Hf2Ni2Zn3 (C2/m)

The starting structure is a guess, made by putting other elements into another crystal's structure, and relaxing or resizing it with learned potentials.

Structure relaxed by r2SCAN in the program VASP. Also run on that structure: vdW-DF3-opt2 (Quantum ESPRESSO). Relaxed separately: PBEsol (VASP) and the machine-learned potential MACE-MPA-0.

Computing times, on virtual CPUs of a shared Intel Xeon server
Method | k-points | One run
r2SCAN (VASP) | 11×11×7 | not given
r2SCAN (GPAW) | 11×11×7 | 12 min on 8 CPUs
PBEsol (VASP) | 11×11×7 | not given
vdW-DF3-opt2 (Quantum ESPRESSO) | 11×11×7 | not given
MACE-MPA-0 | n/a | under 1 s on 1 CPU
PBEsol+DMFT (w2dynamics) | 10×10×6 | not given
One run is the wall time to compute the 7-atom cell from scratch, at fixed geometry with those k-points, plus any analysis of its bands, orbitals and charges, which differs between methods. DMFT's k-points and times are for primitive cells, which can have fewer atoms, and one run covers its bands and all the iterations of its loop.

The properties listed below are for a state with no moment on Ni. vdW-DF3-opt2 is a nonlocal van der Waals functional of the third generation, whose exchange and kernel were fitted together to molecular dimers. The density of states is a broadened average over interpolated bands, and can be 20% or more from the value at the Fermi level itself.

The crystal is monoclinic (C2/m). Its primitive cell in extended XYZ format, in Å:
7
Lattice="4.4245 -2.0212 0.0451 4.4245 2.0212 0.0451 -2.3014 0 5.7828" pbc="T T T"
Ni 1.279 0 4.678
Ni 5.268 0 1.195
Zn 0 0 0
Zn 0.072 0 2.555
Zn 6.476 0 3.318
Hf 2.636 0 1.305
Hf 3.911 0 4.568

At 0 K, MACE-MPA-0 finds no imaginary vibration in a supercell of 56 atoms.

Method | Formation energy (eV/atom) | Volume per atom (Å³) | Bulk modulus (GPa) | Density of states at E_F (states/eV per atom)
r2SCAN | −0.399 | 14.84 | n/a | 0.50
PBEsol | −0.399 | 14.62 | n/a | 0.56
MACE-MPA-0 | −0.378 | 15.24 | 129 | n/a
vdW-DF3-opt2 | n/a | n/a | n/a | 0.57

It has no band gap in r2SCAN, and the states at the Fermi level are mainly Hf d and Ni d. Dynamical mean-field theory (PBEsol+DMFT in w2dynamics; U = 8.5 eV and J = 0.93 eV on Ni d) describes the paramagnet at 600 K. Such results depend on U and J. The paramagnet is a Fermi liquid. It has a mass enhancement of 1.1 and no large unscreened d moment.